Relaxed surfaces of Sc3Se2S (Immm)

Miller indices refer to the conventional cell with roughly a = 3.8 Å, b = 5.3 Å, c = 11.6 Å. A slab's termination, or an adsorbate's site, needn't be the most stable one. Unless it was free, the lattice is the bulk crystal's, which may come from another functional.

A (103) slab (5 S, 15 Sc and 10 Se atoms), relaxed in r2SCAN+rVV10:
30
Lattice="5.3259 0 0 -2.663 8.0791 0 0 0 26.0078" pbc="T T F"
Se 2.663 0.048 7.288
Se 2.663 5.429 7.379
S 0 2.772 7.534
Sc 2.663 2.71 7.85
Sc 0 5.397 7.799
Sc 0 0.155 7.863
Sc 2.663 0.071 10.124
Sc 0 2.578 10.152
Sc 2.663 5.614 10.221
S 0 0.058 10.309
Se 0 5.393 10.37
Se 2.663 2.815 10.457
Sc 2.663 8.031 12.794
Se 2.663 0.139 12.969
Se 0 2.743 13.039
Sc 0 5.481 13.004
S 2.663 5.481 13.004
Sc 2.663 2.931 13.214
Se 0 0.067 15.55
Se 0 5.568 15.637
S 2.663 2.825 15.698
Sc 2.663 5.347 15.787
Sc 2.663 0.304 15.856
Sc 0 2.811 15.884
Sc 2.663 2.727 18.145
Sc 0 0.173 18.158
Sc 0 5.564 18.209
S 2.663 0.11 18.474
Se 2.663 5.532 18.629
Se 0 2.835 18.72

A (010) slab (5 S, 15 Sc and 10 Se atoms), relaxed in r2SCAN+rVV10:
30
Lattice="3.7917 0 0 0 11.4756 0 0 0 25.5518" pbc="T T F"
Se 1.896 1.952 7.179
Se 1.896 9.523 7.179
S 1.896 5.738 7.321
Sc 0 3.99 7.594
Sc 0 7.486 7.594
Sc 0 0 7.701
Sc 1.896 1.694 9.968
Sc 1.896 5.738 10.008
Sc 1.896 9.781 9.968
S 0 0 10.195
Se 0 3.762 10.151
Se 0 7.714 10.151
Sc 0 0 12.776
Se 1.896 1.967 12.776
Sc 0 4.036 12.776
S 1.896 5.738 12.776
Sc 0 7.44 12.776
Se 1.896 9.509 12.776
S 0 0 15.357
Se 0 3.762 15.401
Se 0 7.714 15.401
Sc 1.896 5.738 15.544
Sc 1.896 1.694 15.584
Sc 1.896 9.781 15.584
Sc 0 0 17.851
Sc 0 3.99 17.958
Sc 0 7.486 17.958
S 1.896 5.738 18.231
Se 1.896 1.952 18.373
Se 1.896 9.523 18.373

A (105) slab (6 S, 18 Sc and 12 Se atoms), relaxed in r2SCAN+rVV10:
36
Lattice="5.3259 0 0 -2.663 11.0806 0 0 0 26.1326" pbc="T T F"
Se 0 6.761 7.287
Sc 2.663 6.96 7.794
S 2.663 9.376 8.171
Sc 0 9.212 8.434
Se 2.663 0.829 8.638
Sc 0 0.652 9.066
Se 0 3.368 9.202
Sc 2.663 3.338 9.728
S 2.663 5.925 10.035
Sc 0 5.977 9.959
Sc 2.663 8.443 10.628
Se 0 8.546 10.961
Sc 2.663 0.237 11.435
Se 0 0.003 11.575
Sc 0 2.745 11.905
S 2.663 2.688 12.14
Sc 2.663 5.226 12.436
Se 0 5.372 12.7
Se 2.663 7.862 13.433
Sc 0 8.008 13.697
S 0 10.546 13.993
Sc 2.663 10.489 14.227
Se 0 2.15 14.557
Sc 2.663 1.916 14.698
Se 2.663 4.688 15.171
Sc 0 4.791 15.504
S 0 7.309 16.098
Sc 2.663 7.257 16.174
Sc 0 9.896 16.404
Se 2.663 9.866 16.931
Sc 0 1.501 17.067
Se 2.663 1.324 17.495
Sc 2.663 4.022 17.699
S 0 3.858 17.962
Sc 0 6.274 18.338
Se 2.663 6.473 18.845

A (107) slab (7 S, 21 Sc and 14 Se atoms), relaxed in r2SCAN+rVV10:
42
Lattice="5.3259 0 0 -2.663 14.4583 0 0 0 26.049" pbc="T T F"
Se 0 5.769 7.33
Sc 2.663 5.878 7.87
S 2.663 8.217 8.586
Se 0 2.086 8.799
Sc 0 8.031 8.811
Sc 2.663 2.288 9.275
Se 0 10.644 9.42
Sc 0 4.613 9.848
Sc 2.663 10.42 9.806
S 2.663 4.627 9.996
Se 2.663 13.046 10.352
Sc 0 12.985 10.796
Sc 2.663 6.96 10.904
Se 0 7.04 11.219
Sc 0 1.094 11.332
S 2.663 1.048 11.439
Sc 2.663 3.536 12.243
Se 2.663 9.443 12.184
Sc 0 9.663 12.192
Se 0 3.624 12.466
S 0 12.052 13.025
Sc 2.663 12.052 13.025
Se 2.663 6.021 13.583
Sc 0 6.109 13.806
Se 0 0.202 13.865
Sc 0 14.44 13.857
S 0 8.597 14.61
Sc 2.663 8.551 14.717
Se 2.663 2.605 14.83
Sc 0 2.685 15.145
Sc 0 11.119 15.253
Se 2.663 11.058 15.697
S 0 5.018 16.053
Sc 2.663 5.032 16.201
Sc 2.663 13.684 16.243
Se 0 13.459 16.629
Sc 0 7.357 16.774
Sc 2.663 1.614 17.238
Se 2.663 7.559 17.25
S 0 1.428 17.463
Sc 0 3.767 18.179
Se 2.663 3.876 18.719
